Relaxed crystal structures

KGeF3 (P21/m), relaxed in HSE06+D3:
{"group": "P2_1/m", "cell": {"a": 4.589, "b": 5.559, "c": 7.124, "beta": 99.11}, "sites": [["K", "2e", 0.1965, 0.25, 0.3372], ["Ge", "2e", 0.3964, 0.25, 0.8596], ["F", "2e", 0.7786, 0.25, 0.811], ["F", "4f", 0.2977, 0.0157, 0.6788]]}

KGeIO6 (P312), relaxed in HSE06+D3:
{"group": "P312", "cell": {"a": 4.996, "c": 5.918}, "sites": [["K", "1a", 0, 0, 0], ["Ge", "1d", "1/3", "2/3", 0.5], ["I", "1f", "2/3", "1/3", 0.5], ["O", "6l", 0.383, 0.0031, 0.3215]]}

K2GeF6 (P-3m1), relaxed in HSE06+D3:
{"group": "P-3m1", "cell": {"a": 5.595, "c": 4.612}, "sites": [["K", "2d", "1/3", "2/3", 0.6976], ["Ge", "1a", 0, 0, 0], ["F", "6i", 0.1538, 0.8462, 0.2189]]}

KAlGe2O6 (P-31m), relaxed in HSE06+D3:
{"group": "P-31m", "cell": {"a": 4.885, "c": 6.378}, "sites": [["K", "1a", 0, 0, 0], ["Al", "1b", 0, 0, 0.5], ["Ge", "2d", "1/3", "2/3", 0.5], ["O", "6k", 0.3352, 0, 0.3474]]}

KPt4Ge (P-6m2), relaxed in HSE06+D3:
{"group": "P-6m2", "cell": {"a": 5.55, "c": 4.04}, "sites": [["K", "1a", 0, 0, 0], ["Ge", "1c", "1/3", "2/3", 0], ["Pt", "1e", "2/3", "1/3", 0], ["Pt", "3k", 0.4969, 0.5031, 0.5]]}

K2GeTeO6 (P-31c), relaxed in HSE06+D3:
{"group": "P-31c", "cell": {"a": 5.139, "c": 12.009}, "sites": [["K", "4f", "1/3", "2/3", 0.9663], ["Te", "2a", 0, 0, 0.25], ["Ge", "2c", "1/3", "2/3", 0.25], ["O", "12i", 0.2733, 0.3366, 0.1596]]}

K2BaGe2Te2O12 (P-3), relaxed in HSE06+D3:
{"group": "P-3", "cell": {"a": 5.091, "c": 12.156}, "sites": [["K", "2d", "1/3", "2/3", 0.0043], ["Ba", "1b", 0, 0, 0.5], ["Ge", "2d", "1/3", "2/3", 0.2654], ["Te", "2d", "2/3", "1/3", 0.2646], ["O", "6g", 0.3846, 0.9978, 0.1752], ["O", "6g", 0.0031, 0.6121, 0.3533]]}

K2BaGe2Te2O12 (P-3), relaxed in vdW-DF-cx:
{"group": "P-3", "cell": {"a": 5.162, "c": 12.25}, "sites": [["K", "2d", "1/3", "2/3", 0.0041], ["Ba", "1b", 0, 0, 0.5], ["Ge", "2d", "1/3", "2/3", 0.2659], ["Te", "2d", "2/3", "1/3", 0.2653], ["O", "6g", 0.3831, 0.9963, 0.1746], ["O", "6g", 0.0048, 0.612, 0.3552]]}

K2Pb2Ge2O7 (P-3), relaxed in HSE06+D3:
{"group": "P-3", "cell": {"a": 5.735, "c": 7.807}, "sites": [["K", "2d", "1/3", "2/3", 0.4234], ["Pb", "2d", "2/3", "1/3", 0.1174], ["Ge", "2c", 0, 0, 0.2271], ["O", "1a", 0, 0, 0], ["O", "6g", 0.3287, 0.112, 0.2925]]}

K2CaGe2Te2O12 (P-3), relaxed in HSE06+D3:
{"group": "P-3", "cell": {"a": 5.057, "c": 11.395}, "sites": [["K", "2d", "1/3", "2/3", 0.0043], ["Ca", "1b", 0, 0, 0.5], ["Ge", "2d", "1/3", "2/3", 0.2826], ["Te", "2d", "2/3", "1/3", 0.2825], ["O", "6g", 0.3841, 0.9976, 0.1868], ["O", "6g", 0.0033, 0.628, 0.3745]]}

K2CaGe2Te2O12 (R-3), relaxed in HSE06+D3:
{"group": "R-3", "cell": {"a": 5.075, "c": 32.979}, "sites": [["K", "6c", 0, 0, 0.6548], ["Ca", "3b", 0, 0, 0.5], ["Ge", "6c", 0, 0, 0.7587], ["Te", "6c", 0, 0, 0.091], ["O", "18f", 0.7242, 0.6618, 0.0586], ["O", "18f", 0.3349, 0.2956, 0.1232]]}

K2CaGe2Te2O12 (C2/m), relaxed in HSE06+D3:
{"group": "C2/m", "cell": {"a": 12.284, "b": 6.838, "c": 7.211, "beta": 124.64}, "sites": [["K", "4e", 0.25, 0.25, 0], ["Ca", "2d", 0, 0.5, 0.5], ["Ge", "4f", 0.25, 0.25, 0.5], ["Te", "2a", 0, 0, 0], ["Te", "2c", 0, 0, 0.5], ["O", "4i", 0.0697, 0, 0.8149], ["O", "4i", 0.6836, 0, 0.4491], ["O", "8j", 0.8773, 0.1989, 0.8186], ["O", "8j", 0.8795, 0.2041, 0.4332]]}
